Relaxed point defects in Hf5CN4 (R-3m)

Each is one defect in a periodic cell, named by the atoms that it adds and removes. Nearby atoms may have rearranged, and its site needn't be the most stable one. Unless it was free, the lattice is the bulk crystal's, which may come from another functional.

One interstitial Br atom (BrC7Hf35N28), relaxed in r2SCAN with the lattice free:
71
Lattice="-8.1353 -2.8272 0.0049 6.5058 -5.6472 0.0012 24.3969 -4.7086 13.2535" pbc="T T T"
N -1.623 -4.63 0.977
N 4.907 -4.503 1.239
N 3.257 -7.554 1.314
N 0.016 -7.511 1.327
N 1.629 -4.691 1.289
N 0.004 -1.885 1.323
N 3.22 -1.848 1.299
Hf 4.875 -6.283 2.326
Hf 0.061 -3.879 2.544
Hf 1.692 -6.597 2.647
Hf 8.085 -6.569 2.64
Hf 3.214 -3.737 2.634
Hf 6.558 -3.725 2.624
Hf 4.805 -1.052 2.556
N 6.506 -1.881 3.353
N 8.076 -8.459 3.929
N 9.79 -5.657 3.919
N 3.247 -5.606 3.928
N 6.527 -5.566 3.91
Br 4.881 -8.063 3.988
N 4.56 -2.957 4.04
N 8.445 -2.987 4.035
Hf 4.85 -4.698 5.346
Hf 12.999 -7.608 5.441
Hf 9.775 -7.506 5.39
Hf 16.249 -7.483 5.376
Hf 8.141 -4.669 5.379
Hf 6.697 -7.428 5.551
Hf 11.209 -4.612 5.567
C 9.754 -9.39 6.691
C 13.002 -9.395 6.68
C 11.397 -6.561 6.681
C 14.628 -6.553 6.676
C 8.181 -6.523 6.743
C 9.715 -3.693 6.743
C 13.007 -3.725 6.694
Hf 11.369 -8.439 7.993
Hf 14.645 -8.434 8.007
Hf 17.893 -8.408 8.006
Hf 21.137 -8.416 8.001
Hf 9.745 -5.617 8.024
Hf 13.016 -5.601 7.979
Hf 16.285 -5.615 8.01
N 14.63 -10.295 9.393
N 17.893 -10.323 9.398
N 13.002 -7.478 9.383
N 16.257 -7.477 9.38
N 19.527 -7.485 9.371
N 14.635 -4.672 9.383
N 17.908 -4.67 9.392
Hf 16.274 -9.366 10.645
Hf 19.511 -9.357 10.634
Hf 22.776 -9.353 10.61
Hf 26.036 -9.374 10.648
Hf 17.886 -6.565 10.64
Hf 14.636 -6.549 10.643
Hf 21.137 -6.539 10.627
N 19.512 -11.237 11.902
N 22.774 -11.229 11.9
N 17.899 -8.432 11.936
N 21.152 -8.418 11.906
N 24.398 -8.435 11.912
N 19.519 -5.613 11.91
N 22.768 -5.592 11.88
Hf 22.787 -13.123 13.224
Hf 21.134 -10.322 13.23
Hf 24.41 -10.342 13.24
Hf 27.64 -10.297 13.226
Hf 19.528 -7.482 13.237
Hf 26.014 -7.479 13.227
Hf 22.782 -7.433 13.239
